Relaxed point defects in BN (P63/mmc)

Each is one defect in a periodic cell, named by the atoms that it adds and removes. Nearby atoms may have rearranged, and its site needn't be the most stable one. Unless it was free, the lattice is the bulk crystal's, which may come from another functional.

One interstitial Cl atom (B40ClN40, charge -1), loosely relaxed in r2SCAN+rVV10:
81
Lattice="-6.2482 -2.1644 -7.006 6.2482 -2.1644 -7.006 -1.2496 -6.4933 7.006" pbc="T T T"
N -0.02 -4.343 -11.697
B -1.239 -7.932 -9.074
B -3.74 -3.598 -9.088
N -1.25 -6.491 -8.866
B -2.501 -5.772 -8.85
N -2.499 -4.329 -8.872
N 1.246 -6.493 -8.787
B -0.006 -5.772 -8.733
B -1.254 -3.61 -8.739
B 3.743 -3.612 -8.724
N -0.009 -4.333 -8.569
N 2.498 -4.332 -8.55
B 1.244 -3.611 -8.542
N -3.738 -6.489 -5.286
B 3.756 -5.047 -5.259
B 2.507 -2.881 -5.256
N 1.253 -2.162 -5.32
B 2.504 -7.218 -5.167
B 1.254 -5.052 -5.183
B -3.745 -5.045 -5.153
N 0.005 -4.325 -5.174
N 2.502 -4.327 -5.23
N 5.006 -4.325 -5.184
B 0.002 -2.88 -5.231
N -1.25 -2.159 -5.152
N 3.758 -2.161 -5.177
N -2.492 -8.661 -5.059
B -2.491 -7.217 -5.15
N -1.242 -6.494 -5.086
N 1.253 -6.495 -5.1
B -1.245 -5.049 -5.135
N -4.995 -4.322 -5.064
N -2.495 -4.324 -5.093
B 0.006 -7.222 -4.955
B -2.499 -2.878 -4.972
B 5.008 -2.883 -5.01
B -1.251 -9.379 -4.795
B 1.26 -9.376 -4.793
B -4.995 -2.89 -4.799
N 0.003 -8.639 -4.677
N -3.726 -2.173 -4.679
N -4.956 -8.679 -2.317
N -6.247 -6.446 -2.306
B 3.743 -7.955 -2.052
B -6.25 -7.938 -2.066
B -0.019 -1.436 -2.076
B -3.75 -7.952 -2.042
N -3.754 -6.496 -1.961
N 3.749 -6.498 -2
B -5.014 -5.764 -2.034
N 1.246 -2.162 -2.023
B 2.505 -5.779 -1.853
B 1.247 -3.597 -1.873
N -2.499 -8.66 -1.79
N 2.493 -8.662 -1.796
N 1.25 -6.496 -1.754
B -2.514 -5.781 -1.794
N -0.002 -4.328 -1.799
N 2.497 -4.33 -1.848
B -1.255 -3.609 -1.773
N -1.258 -2.169 -1.846
B -1.254 -7.94 -1.677
B 1.247 -7.941 -1.684
N -1.253 -6.495 -1.732
B -0.002 -5.772 -1.744
N -2.505 -4.334 -1.721
B -3.756 -3.61 -1.668
N -0.003 -8.658 -1.548
Cl -6.249 -7.945 -0.102
B 0.007 -7.21 1.604
N -1.251 -6.492 1.574
N 1.262 -6.491 1.574
B -1.242 -5.046 1.6
B 1.259 -5.045 1.613
N 0.008 -4.317 1.566
N -2.498 -4.328 1.686
B -2.495 -7.208 1.788
B 2.507 -7.209 1.782
B 0.011 -2.882 1.775
N -3.747 -6.495 1.946
N -1.296 -6.517 4.687

One interstitial Cl atom (B40ClN40, atomic moments summing to 0.8 μB), relaxed in r2SCAN+rVV10:
81
Lattice="-6.2482 -2.1644 -7.006 6.2482 -2.1644 -7.006 -1.2496 -6.4933 7.006" pbc="T T T"
N -0.009 -4.303 -11.584
B -1.214 -7.945 -8.93
B -3.711 -3.619 -8.936
B 3.78 -3.621 -8.921
N -1.215 -6.513 -8.718
N 1.285 -6.507 -8.662
B -2.466 -5.785 -8.746
N -2.471 -4.339 -8.727
N 2.541 -4.339 -8.701
B 0.032 -5.786 -8.626
B -1.218 -3.622 -8.635
B 1.288 -3.619 -8.625
N 0.036 -4.342 -8.544
B 2.496 -7.185 -5.3
N -0.004 -4.298 -5.253
B -0.004 -2.856 -5.318
N -1.257 -2.133 -5.317
N 1.249 -2.135 -5.334
N -3.751 -6.463 -5.185
N 1.244 -6.467 -5.233
B -1.252 -5.02 -5.198
B 1.245 -5.022 -5.248
B 3.747 -5.019 -5.192
N -2.503 -4.297 -5.154
N 2.495 -4.299 -5.218
B -2.501 -2.853 -5.155
B 2.497 -2.854 -5.194
B -2.501 -7.187 -5.107
B -0.002 -7.187 -5.118
N -1.253 -6.464 -5.139
B -3.751 -5.019 -5.106
N -2.505 -8.627 -4.967
N -0.001 -8.626 -4.958
N -5.002 -4.304 -4.954
N 4.991 -4.305 -4.999
N -3.746 -2.135 -4.969
N 3.739 -2.135 -5.008
B -1.253 -9.337 -4.815
B -4.988 -2.864 -4.816
B 4.978 -2.866 -4.842
B -6.199 -7.938 -2.165
B 3.769 -7.94 -2.175
B 0.035 -1.467 -2.183
N -4.956 -8.667 -2.01
N 2.53 -8.67 -2.011
N -6.207 -6.499 -2.006
N 3.784 -6.5 -2.037
N -1.217 -2.177 -2.03
N 1.289 -2.178 -2.043
B 2.533 -5.784 -1.888
N 0.035 -4.339 -1.857
B -1.215 -3.616 -1.872
B 1.284 -3.618 -1.897
B -3.713 -7.95 -1.817
B 1.285 -7.952 -1.831
N -3.714 -6.506 -1.784
N 1.286 -6.507 -1.836
B -4.965 -5.782 -1.808
B 0.036 -5.783 -1.796
N -2.46 -4.339 -1.755
N 2.535 -4.34 -1.819
N -2.466 -8.671 -1.673
N 0.039 -8.669 -1.674
B -1.215 -7.947 -1.68
N -1.212 -6.504 -1.742
B -2.464 -5.784 -1.747
B -3.711 -3.62 -1.688
Cl -7.464 -8.652 0.003
N -1.252 -6.461 1.545
B -2.504 -7.183 1.635
B 0.001 -7.185 1.628
B -1.251 -5.017 1.628
N -3.759 -6.467 1.718
N 1.252 -6.465 1.712
B 1.25 -5.019 1.738
N -2.503 -4.295 1.669
N -0.002 -4.293 1.715
B -4.998 -7.184 1.94
B 2.494 -7.183 1.921
B -0.003 -2.86 1.93
N -1.213 -6.502 4.585

One interstitial Cl atom (B40ClN40, charge +1), loosely relaxed in r2SCAN+rVV10:
81
Lattice="-6.2482 -2.1644 -7.006 6.2482 -2.1644 -7.006 -1.2496 -6.4933 7.006" pbc="T T T"
N 0.029 -4.886 -12.035
N -2.551 -3.766 -9.181
B -3.816 -3.096 -9.199
B -2.562 -5.206 -9.022
B -1.31 -3.038 -8.997
N -0.064 -8.085 -8.898
B -1.322 -7.358 -8.871
N -1.314 -5.918 -8.906
N 1.183 -5.918 -8.776
B -0.069 -5.195 -8.835
N -0.069 -3.751 -8.833
B 2.433 -5.192 -8.72
N 2.433 -3.749 -8.696
B 1.18 -3.025 -8.729
B 3.685 -3.025 -8.718
B 2.536 -3.451 -5.285
N 1.285 -2.73 -5.27
N 3.786 -2.727 -5.278
N -3.713 -7.049 -5.198
B 1.289 -5.614 -5.16
B 3.785 -5.613 -5.224
N 0.036 -4.891 -5.162
N 2.535 -4.894 -5.247
B 0.043 -3.449 -5.17
B 5.03 -3.447 -5.191
N -2.459 -9.217 -5.147
B -2.46 -7.773 -5.143
N -1.214 -7.052 -5.075
B -3.711 -5.611 -5.132
B -1.206 -5.613 -5.112
N -4.965 -4.886 -5.11
N -2.462 -4.884 -5.082
B -1.217 -9.93 -4.986
B 0.035 -7.764 -4.96
B 2.544 -7.764 -4.997
N 1.288 -7.053 -5.028
B -4.999 -3.462 -4.997
B -2.428 -3.459 -4.996
N -1.208 -2.723 -5.037
N -3.715 -2.707 -4.945
N 0.024 -9.203 -4.799
N 1.171 -1.603 -2.143
N -5.061 -8.098 -2.009
N -2.555 -8.082 -1.951
B -6.353 -7.343 -1.974
B -3.771 -7.34 -1.977
B 1.177 -3.043 -1.975
B -0.071 -0.874 -1.961
N -3.812 -5.918 -1.864
N 2.433 -3.753 -1.948
B -1.308 -7.356 -1.786
B 3.675 -7.356 -1.807
N 3.684 -5.914 -1.816
B -5.064 -5.191 -1.84
B -2.559 -5.19 -1.773
B 2.431 -5.192 -1.816
N -0.067 -3.75 -1.82
B -1.314 -3.027 -1.774
N -1.311 -1.583 -1.794
N -0.066 -8.076 -1.696
N 2.435 -8.076 -1.704
B 1.184 -7.353 -1.69
N -1.316 -5.914 -1.741
N 1.185 -5.91 -1.727
B -0.064 -5.192 -1.749
N -2.564 -3.749 -1.732
Cl -5.021 -8.648 0.001
B 0.034 -7.78 1.747
N 1.286 -7.057 1.729
B 2.541 -7.778 1.756
N -1.217 -7.057 1.829
B -1.214 -5.613 1.81
B 1.287 -5.613 1.751
N 0.037 -4.891 1.77
B 0.031 -3.449 1.807
N -1.212 -2.724 1.774
N -2.461 -4.89 1.854
B -2.458 -7.767 1.993
B -4.96 -7.715 2.227
N -3.698 -7.038 2.177
N -1.321 -5.918 5.067

C in place of one N atom (B40CN39, charge +1), loosely relaxed in r2SCAN+rVV10:
80
Lattice="-6.2482 -2.1644 -7.006 6.2482 -2.1644 -7.006 -1.2496 -6.4933 7.006" pbc="T T T"
C 0.038 -4.293 -12.271
B -0.037 -5.815 -8.861
N -0.036 -4.368 -8.929
B -1.292 -3.644 -8.862
B 1.218 -3.643 -8.858
B -1.288 -7.975 -8.757
N -1.286 -6.533 -8.813
N 1.213 -6.532 -8.832
B -2.538 -5.811 -8.8
N -2.537 -4.368 -8.815
N 2.464 -4.367 -8.812
B -3.787 -3.646 -8.758
B 3.713 -3.646 -8.751
B -1.209 -9.272 -5.277
N -2.467 -8.595 -5.268
N 0.047 -8.595 -5.275
B -2.464 -7.161 -5.273
B 0.049 -7.159 -5.275
N -3.71 -6.456 -5.271
N -1.208 -6.449 -5.283
N 1.293 -6.448 -5.268
B -3.699 -5.025 -5.279
B -1.203 -5.008 -5.284
B 1.286 -5.012 -5.267
N -4.944 -4.309 -5.274
N -2.457 -4.293 -5.283
N 0.041 -4.291 -5.28
N 2.535 -4.292 -5.253
N 5.016 -4.314 -5.252
B -4.897 -2.883 -5.271
B -2.438 -2.851 -5.274
B 2.516 -2.851 -5.251
B 4.973 -2.888 -5.257
B 0.039 -2.85 -5.259
N -3.684 -2.135 -5.277
N -1.201 -2.126 -5.256
N 3.759 -2.135 -5.255
B 2.534 -7.182 -5.25
B 3.772 -5.033 -5.247
N 1.278 -2.123 -5.242
N -2.537 -8.697 -1.826
N -0.036 -8.697 -1.814
B -3.787 -7.974 -1.781
B -1.286 -7.975 -1.811
B 1.212 -7.974 -1.761
N -3.786 -6.532 -1.775
N -1.286 -6.533 -1.781
B -5.035 -5.811 -1.781
B -2.536 -5.81 -1.779
B -0.037 -5.81 -1.755
N -2.537 -4.368 -1.775
N 2.463 -4.367 -1.759
B -3.785 -3.646 -1.805
N -5.035 -8.696 -1.744
N 2.463 -8.696 -1.726
B -6.281 -7.972 -1.7
B 3.707 -7.972 -1.685
N -6.285 -6.532 -1.744
N 1.213 -6.532 -1.744
N 3.712 -6.532 -1.715
B 2.461 -5.81 -1.74
N -0.037 -4.368 -1.735
B -1.287 -3.647 -1.742
B 1.212 -3.647 -1.738
N -1.286 -2.204 -1.712
N 1.213 -2.204 -1.714
B -0.038 -1.487 -1.681
B -4.958 -7.179 1.738
B -2.458 -7.181 1.766
B 0.036 -7.18 1.773
B 2.535 -7.179 1.751
N -3.717 -6.463 1.757
N -1.212 -6.457 1.786
N 1.294 -6.455 1.764
B -1.217 -5.019 1.777
B 1.292 -5.012 1.755
N -2.468 -4.306 1.771
N 0.037 -4.289 1.767
B 0.036 -2.852 1.75
N -1.286 -6.532 5.378

C in place of one N atom (B80CN79, charge -1), relaxed in r2SCAN+rVV10:
160
Lattice="-4.9985 8.6577 -7.006 -4.9985 8.6577 7.006 6.2482 10.8221 0" pbc="T T T"
B -3.729 7.932 -5.268
C -4.994 8.663 -5.284
B -4.996 10.124 -5.267
B -2.495 10.105 -5.255
N -3.729 10.854 -5.256
B -3.739 12.275 -5.251
B -1.242 12.271 -5.253
N -2.489 12.998 -5.252
B -2.492 14.434 -5.253
B 0.006 14.431 -5.255
N -1.247 15.148 -5.255
B -1.247 16.592 -5.258
B 1.254 16.6 -5.262
N -0.011 17.294 -5.264
B -0.011 18.757 -5.269
N -2.499 4.328 -1.753
N -0.001 4.328 -1.753
B -1.25 5.049 -1.752
N -1.251 6.492 -1.751
N 1.249 6.492 -1.751
B -0.002 7.213 -1.752
N -0.001 8.656 -1.753
B -1.252 9.377 -1.751
B 1.249 9.378 -1.753
N -1.251 10.821 -1.752
N 1.249 10.821 -1.753
B -2.502 11.541 -1.751
B -0.001 11.542 -1.753
B 2.5 11.542 -1.756
N -7.498 12.986 -1.752
N -4.999 12.985 -1.751
N -2.5 12.985 -1.753
N -0.001 12.985 -1.753
N 2.499 12.986 -1.755
B -6.249 13.707 -1.752
B -3.75 13.707 -1.752
B -1.251 13.707 -1.754
B 1.25 13.707 -1.753
B 3.75 13.707 -1.756
N -3.75 15.15 -1.752
N -6.249 15.15 -1.752
N -1.251 15.15 -1.754
N 1.249 15.15 -1.752
B -7.5 15.872 -1.758
B -5 15.871 -1.751
B -2.5 15.872 -1.753
B 0 15.873 -1.752
B 2.499 15.873 -1.751
N -5 17.314 -1.75
N -2.5 17.314 -1.752
B -6.251 18.035 -1.753
B -3.75 18.035 -1.752
N -3.75 19.479 -1.752
B -5 20.2 -1.751
B -2.499 20.2 -1.751
N -2.5 21.643 -1.752
B -3.749 22.365 -1.752
B -1.249 22.365 -1.751
B -2.5 24.531 -1.755
N -3.75 6.492 -1.746
B -2.501 7.214 -1.749
N -2.5 8.657 -1.745
B -3.752 9.377 -1.739
N -3.75 10.821 -1.745
B -4.999 11.541 -1.748
N -0.001 17.315 -1.747
B -1.249 18.037 -1.75
B 1.249 18.039 -1.74
N -1.25 19.479 -1.746
N 1.249 19.479 -1.707
B 0.001 20.199 -1.74
N -0.001 21.643 -1.745
N -1.264 2.2 1.746
B -3.749 7.945 1.75
N -4.998 8.664 1.749
N 2.494 8.66 1.748
B -4.996 10.105 1.75
B 2.493 10.11 1.748
N 1.238 10.83 1.75
N 3.718 10.83 1.741
B 1.249 12.273 1.75
B 3.752 12.271 1.745
N 2.492 12.999 1.749
N -8.727 15.127 1.746
N -7.46 17.321 1.75
B 0.002 18.765 1.75
N -3.744 23.804 1.749
B -1.254 3.621 1.752
N -2.506 4.347 1.752
N 0.002 4.344 1.752
B -2.502 5.783 1.751
B 0.002 5.778 1.752
N -3.752 6.505 1.75
N -1.251 6.504 1.752
N 1.252 6.499 1.752
B -1.249 7.944 1.751
B 1.253 7.942 1.75
N -2.5 8.666 1.75
N -0.002 8.665 1.751
B -2.5 10.108 1.75
B -0.004 10.109 1.75
N -6.243 10.823 1.751
N -3.748 10.828 1.75
N -1.254 10.831 1.751
B -6.244 12.266 1.752
B -3.748 12.272 1.751
B -1.25 12.274 1.751
N -7.487 12.98 1.752
N -4.994 12.99 1.752
N -2.498 12.993 1.751
N -0.003 12.997 1.751
B -7.491 14.425 1.753
B -4.996 14.435 1.753
B -2.498 14.437 1.752
B -0.001 14.438 1.751
B 2.498 14.438 1.75
N -6.236 15.152 1.753
N -3.743 15.157 1.753
N -1.249 15.159 1.751
N 1.246 15.16 1.751
B -6.234 16.602 1.754
B -3.74 16.601 1.753
B -1.246 16.601 1.751
B 1.25 16.601 1.75
N -4.98 17.322 1.754
N -2.49 17.323 1.752
N 0.002 17.323 1.75
B -4.991 18.764 1.753
B -2.494 18.765 1.752
N -6.234 19.489 1.753
N -3.74 19.485 1.752
N -1.245 19.486 1.75
B -3.741 20.927 1.752
B -1.246 20.927 1.751
N -4.988 21.646 1.752
N -2.492 21.647 1.751
B -2.495 23.091 1.751
N -2.501 8.657 5.245
B -3.753 9.377 5.236
N -6.249 10.821 5.242
N -3.75 10.821 5.245
B -4.999 11.541 5.248
N -0.001 17.315 5.242
N 2.498 17.315 5.242
B -1.249 18.037 5.247
B 1.249 18.039 5.233
N -1.25 19.479 5.241
N 1.249 19.479 5.195
B 0.002 20.199 5.233
N -1.251 10.821 5.254
B -2.502 11.541 5.253
N -2.5 12.985 5.256
N -0.001 12.986 5.255
B -3.75 13.707 5.255
B -1.251 13.707 5.256
N -1.251 15.15 5.255
N 1.249 15.15 5.252
B -2.5 15.872 5.254
B -0.001 15.873 5.251
N -2.5 17.314 5.252

C in place of one N atom (B80CN79, atomic moments summing to 0.5 μB), loosely relaxed in r2SCAN+rVV10:
160
Lattice="-4.9985 8.6577 -7.006 -4.9985 8.6577 7.006 6.2482 10.8221 0" pbc="T T T"
B 0.36 14.949 -5.271
B -2.142 14.954 -5.267
N -3.393 15.678 -5.275
N -0.894 15.666 -5.29
B -0.903 17.103 -5.303
B 1.612 17.114 -5.265
N 0.341 17.817 -5.292
B 0.312 19.254 -5.268
B -3.329 8.427 -5.202
C -4.633 9.179 -5.206
N -2.103 9.175 -5.184
B -2.131 10.625 -5.184
B -4.637 10.684 -5.197
N -0.881 11.345 -5.201
N -5.897 11.376 -5.229
N -3.376 11.372 -5.182
B -3.381 12.806 -5.212
B -0.886 12.789 -5.224
N -4.637 13.521 -5.227
N -2.133 13.518 -5.23
B -1.565 4.555 -1.77
N -1.565 5.997 -1.751
B -0.316 6.719 -1.763
B 0.934 8.883 -1.764
N 0.934 10.326 -1.751
B 2.183 11.049 -1.77
N 2.184 12.491 -1.759
B 3.434 13.213 -1.774
N -6.563 14.655 -1.752
N 3.433 14.656 -1.759
B -7.813 15.376 -1.781
N -5.315 16.82 -1.762
B -6.565 17.542 -1.787
B -4.065 17.541 -1.754
N -4.064 18.984 -1.77
B -5.314 19.706 -1.791
B -2.815 19.706 -1.754
N -2.814 21.149 -1.762
B -4.064 21.87 -1.787
N -1.564 23.313 -1.752
B -2.814 24.034 -1.781
B -2.815 6.719 -1.723
N -2.814 8.161 -1.703
N -0.316 8.162 -1.746
B -4.064 8.883 -1.695
B -1.566 8.883 -1.717
N -4.064 10.326 -1.684
N -1.564 10.326 -1.703
B -5.314 11.048 -1.698
B -2.815 11.047 -1.69
B -0.315 11.048 -1.722
N -5.313 12.491 -1.705
N -2.814 12.49 -1.69
N -0.315 12.491 -1.714
B -6.563 13.212 -1.735
B -4.063 13.212 -1.702
B -1.565 13.213 -1.702
B 0.934 13.212 -1.732
N -4.064 14.655 -1.717
N -1.565 14.655 -1.706
N 0.934 14.655 -1.723
B -5.314 15.377 -1.743
B -2.815 15.377 -1.717
B -0.316 15.376 -1.713
B 2.183 15.377 -1.733
N -2.815 16.82 -1.73
N -0.316 16.819 -1.711
N 2.183 16.82 -1.717
B -1.566 17.541 -1.722
B 0.933 17.541 -1.709
N -1.566 18.984 -1.728
N 0.935 18.984 -1.698
B -0.316 19.705 -1.713
N -0.314 21.147 -1.712
B -1.564 21.87 -1.741
B -2.144 6.301 1.748
N -3.392 7.017 1.745
N -0.894 7.021 1.742
B -3.392 8.458 1.741
B -0.896 8.462 1.729
B 1.602 8.46 1.708
N -4.64 9.178 1.745
N -2.145 9.181 1.732
N 0.352 9.181 1.712
N 2.85 9.178 1.69
B -4.639 10.619 1.744
B -2.143 10.622 1.73
B 0.349 10.623 1.71
B 2.837 10.623 1.698
N -5.885 11.34 1.748
N -3.391 11.341 1.738
N -0.896 11.344 1.722
N 1.593 11.346 1.702
N 4.079 11.339 1.715
B -3.384 12.783 1.744
B -0.89 12.786 1.73
B 1.607 12.788 1.718
B 4.109 12.789 1.742
N -2.137 13.507 1.742
N 0.359 13.508 1.729
N 2.86 13.509 1.73
B 0.363 14.95 1.742
B 2.859 14.954 1.743
N 1.61 15.673 1.744
B 1.609 17.116 1.749
B -2.135 23.607 1.748
N -3.388 24.33 1.735
B -0.895 4.153 1.77
N -2.146 4.863 1.753
B 0.356 6.302 1.751
B -5.88 12.78 1.752
N -7.128 13.497 1.754
N -4.631 13.503 1.753
B -7.118 14.935 1.77
B -4.627 14.944 1.767
B -2.133 14.948 1.754
N -8.364 15.649 1.774
N -5.872 15.666 1.783
N -3.38 15.669 1.767
N -0.885 15.67 1.753
B -5.86 17.111 1.801
B -3.375 17.112 1.777
B -0.884 17.113 1.76
N -4.618 17.836 1.793
N -2.13 17.835 1.77
N 0.362 17.837 1.755
B -4.628 19.278 1.793
B -2.135 19.278 1.77
B 0.36 19.278 1.754
N -3.382 20.003 1.778
N -0.888 20 1.76
B -3.383 21.444 1.765
B -0.886 21.441 1.755
N -4.634 22.165 1.76
N -2.135 22.166 1.755
N -2.814 8.161 5.208
B -4.065 8.883 5.197
N -4.065 10.326 5.192
N -1.565 10.327 5.206
B -5.315 11.048 5.202
B -2.816 11.048 5.197
N -5.314 12.491 5.21
N -2.815 12.491 5.194
N -0.315 12.491 5.205
B -4.065 13.212 5.206
B -1.566 13.213 5.197
N -4.065 14.655 5.215
N -1.565 14.656 5.194
N 0.935 14.655 5.21
B -2.816 15.377 5.207
B -0.315 15.376 5.198
N -2.815 16.82 5.214
N -0.316 16.819 5.193
N 2.184 16.82 5.213
B -1.565 17.541 5.203
B 0.933 17.541 5.199
N -1.567 18.984 5.208
N 0.934 18.984 5.191
B -0.317 19.705 5.201
N -0.316 21.148 5.206

One interstitial Ru atom (B40N40Ru, charge +2), loosely relaxed in r2SCAN+rVV10:
81
Lattice="-6.2482 -2.1644 -7.006 6.2482 -2.1644 -7.006 -1.2496 -6.4933 7.006" pbc="T T T"
N 0.018 -4.299 -12.203
B -1.273 -7.946 -8.8
N -1.251 -6.519 -8.781
N 1.253 -6.518 -8.773
B -2.507 -5.8 -8.779
B 0 -5.796 -8.779
N -2.501 -4.354 -8.776
N 0 -4.357 -8.792
N 2.503 -4.352 -8.789
B -3.749 -3.66 -8.79
B -1.247 -3.635 -8.775
B 1.251 -3.631 -8.78
B 3.749 -3.633 -8.765
B 0.003 -7.165 -5.298
N -1.249 -6.478 -5.305
N 1.25 -6.476 -5.307
B -1.244 -5.029 -5.317
B 1.252 -5.026 -5.322
B 3.746 -5.029 -5.291
N -2.502 -4.308 -5.298
N -0.001 -4.31 -5.334
N 2.5 -4.308 -5.315
N 5.003 -4.306 -5.28
B -2.471 -2.882 -5.285
B 0.006 -2.868 -5.306
B 2.496 -2.869 -5.298
B 4.973 -2.881 -5.28
N -1.253 -2.144 -5.287
N 1.25 -2.147 -5.284
N 3.753 -2.142 -5.283
N 0.002 -8.657 -5.204
N -2.521 -8.626 -5.168
B -2.507 -7.188 -5.239
B 2.511 -7.184 -5.244
N -3.75 -6.474 -5.237
B -3.746 -5.042 -5.232
N -4.998 -4.335 -5.154
N -3.764 -2.135 -5.194
B -1.293 -9.332 -5.125
B -4.996 -2.919 -5.114
B -6.248 -7.965 -2.026
N -5.002 -8.677 -1.799
N -2.498 -8.684 -1.762
N 0.002 -8.684 -1.781
N 2.501 -8.682 -1.752
B -1.244 -7.957 -1.764
B 1.245 -7.956 -1.762
B -3.721 -7.947 -1.787
B 3.721 -7.946 -1.777
N -6.247 -6.527 -1.809
N -3.742 -6.513 -1.79
N -1.247 -6.519 -1.765
N 1.249 -6.518 -1.766
N 3.744 -6.513 -1.788
B -4.975 -5.78 -1.793
B -2.489 -5.792 -1.772
B -0.001 -5.797 -1.764
B 2.489 -5.794 -1.776
N -2.496 -4.352 -1.77
N 0.001 -4.356 -1.766
N 2.499 -4.355 -1.776
B -3.74 -3.63 -1.768
B -1.246 -3.637 -1.762
B 1.247 -3.643 -1.774
N -1.245 -2.188 -1.756
N 1.251 -2.197 -1.781
B 0 -1.496 -1.773
Ru -6.243 -7.92 0.135
N -2.497 -4.303 1.746
B -2.484 -7.191 1.777
B 0 -7.2 1.75
B 2.486 -7.191 1.78
N -3.725 -6.459 1.84
N -1.245 -6.473 1.78
N 1.244 -6.474 1.786
B -1.25 -5.03 1.767
B 1.249 -5.033 1.781
N -0.002 -4.314 1.796
B -0.002 -2.88 1.79
B -4.95 -7.166 1.885
N -1.243 -6.512 5.221

One interstitial Ru atom (B40N40Ru, charge +4), loosely relaxed in r2SCAN+rVV10:
81
Lattice="-6.2482 -2.1644 -7.006 6.2482 -2.1644 -7.006 -1.2496 -6.4933 7.006" pbc="T T T"
N 0.031 -4.3 -12.285
N -0.011 -4.352 -8.861
N 2.493 -4.35 -8.859
B -1.294 -7.937 -8.798
N -1.259 -6.517 -8.805
N 1.24 -6.516 -8.816
B -2.517 -5.8 -8.803
B -0.01 -5.79 -8.822
N -2.51 -4.353 -8.804
B -3.755 -3.667 -8.797
B -1.258 -3.632 -8.823
B 1.242 -3.627 -8.849
B 3.737 -3.628 -8.811
N 0.01 -8.66 -5.287
B 0.012 -7.162 -5.319
N -1.241 -6.481 -5.291
N 1.261 -6.479 -5.288
B -1.231 -5.032 -5.291
B 1.261 -5.029 -5.287
N -2.492 -4.313 -5.273
N 0.01 -4.313 -5.302
N 2.511 -4.313 -5.265
B -2.456 -2.888 -5.29
B 0.018 -2.874 -5.257
B 4.979 -2.886 -5.289
N -3.754 -2.138 -5.266
B -2.496 -7.187 -5.205
B 2.519 -7.183 -5.204
N -3.74 -6.476 -5.163
B -3.732 -5.045 -5.19
B 3.756 -5.034 -5.237
N 5.012 -4.309 -5.243
B 2.505 -2.874 -5.244
N -1.241 -2.147 -5.25
N 1.26 -2.146 -5.208
N 3.761 -2.147 -5.249
B -1.282 -9.335 -5.146
N -2.502 -8.632 -5.149
N -4.988 -4.326 -5.125
B -4.987 -2.918 -5.121
B -6.259 -7.956 -2.088
N -0.01 -8.68 -1.855
N -5.022 -8.673 -1.793
N -2.509 -8.68 -1.811
N 2.491 -8.677 -1.797
B -1.254 -7.952 -1.82
B 1.233 -7.953 -1.814
B -3.726 -7.945 -1.802
B 3.706 -7.941 -1.775
N -6.259 -6.527 -1.8
N -3.752 -6.514 -1.805
N -1.259 -6.515 -1.811
N 1.238 -6.515 -1.806
N 3.731 -6.513 -1.785
B -4.977 -5.772 -1.803
B -2.495 -5.786 -1.808
B -0.012 -5.795 -1.803
B 2.475 -5.788 -1.796
N -0.011 -4.353 -1.797
N 2.487 -4.351 -1.799
N -2.506 -4.348 -1.813
B -3.751 -3.627 -1.818
B -1.257 -3.632 -1.796
B 1.236 -3.642 -1.794
N -1.257 -2.183 -1.783
N 1.24 -2.191 -1.78
B -0.014 -1.499 -1.769
Ru -6.223 -7.937 0.015
B -2.474 -7.2 1.833
B 0.01 -7.201 1.843
B 2.498 -7.2 1.83
N -2.485 -4.31 1.821
B 0.003 -2.878 1.847
B -4.945 -7.172 1.87
N -3.726 -6.467 1.865
N -1.239 -6.479 1.884
N 1.259 -6.478 1.889
B -1.24 -5.036 1.86
B 1.26 -5.036 1.875
N 0.009 -4.313 1.904
N -1.242 -6.503 5.253

One interstitial Ru atom (B40N40Ru, charge +3, atomic moments summing to 0.9 μB), loosely relaxed in r2SCAN+rVV10:
81
Lattice="-6.2482 -2.1644 -7.006 6.2482 -2.1644 -7.006 -1.2496 -6.4933 7.006" pbc="T T T"
N 0.022 -4.295 -12.292
B -1.29 -7.946 -8.784
N -1.254 -6.526 -8.782
N 1.248 -6.522 -8.78
B -2.512 -5.806 -8.783
B -0.004 -5.797 -8.791
N -2.507 -4.359 -8.786
N -0.005 -4.359 -8.816
N 2.503 -4.352 -8.801
B -3.752 -3.674 -8.794
B -1.253 -3.638 -8.796
B 1.248 -3.634 -8.798
B 3.747 -3.633 -8.76
N 0.003 -8.651 -5.264
B 0.006 -7.154 -5.311
N -1.246 -6.473 -5.308
N 1.254 -6.472 -5.299
B -1.238 -5.025 -5.309
B 1.256 -5.02 -5.318
B 3.747 -5.029 -5.284
N -2.498 -4.306 -5.282
N 0.004 -4.307 -5.33
N 2.505 -4.305 -5.314
N 5.005 -4.305 -5.289
B -2.46 -2.883 -5.273
B 0.014 -2.866 -5.293
B 2.499 -2.867 -5.301
B 4.971 -2.882 -5.323
N -1.247 -2.142 -5.262
N 1.254 -2.141 -5.273
N 3.756 -2.139 -5.305
B -1.29 -9.33 -5.163
N -2.509 -8.626 -5.184
B -2.502 -7.183 -5.238
B 2.51 -7.177 -5.214
N -3.745 -6.47 -5.219
B -3.739 -5.038 -5.213
N -3.758 -2.135 -5.241
N -4.996 -4.321 -5.141
B -4.997 -2.914 -5.127
B -6.257 -7.964 -2.08
N -5.015 -8.68 -1.81
N -2.505 -8.687 -1.781
N -0.002 -8.688 -1.804
B -3.719 -7.95 -1.802
B -1.247 -7.961 -1.782
B 1.24 -7.959 -1.769
N -6.253 -6.535 -1.793
N -3.745 -6.518 -1.787
N -1.253 -6.524 -1.775
N 1.242 -6.523 -1.771
N 3.734 -6.514 -1.764
B -4.97 -5.777 -1.792
B -2.486 -5.79 -1.775
B -0.006 -5.802 -1.771
B 2.477 -5.793 -1.77
N -2.501 -4.353 -1.77
N -0.005 -4.36 -1.766
N 2.494 -4.357 -1.776
B 1.241 -3.653 -1.77
B -3.743 -3.63 -1.774
B -1.249 -3.64 -1.76
N 1.247 -2.203 -1.764
N 2.502 -8.68 -1.743
B 3.713 -7.941 -1.739
N -1.247 -2.188 -1.742
B -0.002 -1.508 -1.741
Ru -6.196 -7.918 0.008
B -2.482 -7.195 1.82
B 0.004 -7.197 1.774
B 2.491 -7.191 1.773
N -1.247 -6.473 1.823
N 1.251 -6.47 1.805
B -1.25 -5.029 1.803
B 1.254 -5.029 1.808
N -2.497 -4.305 1.773
N 0 -4.309 1.83
B -0.004 -2.876 1.803
B -4.954 -7.164 1.914
N -3.737 -6.464 1.887
N -1.232 -6.508 5.284
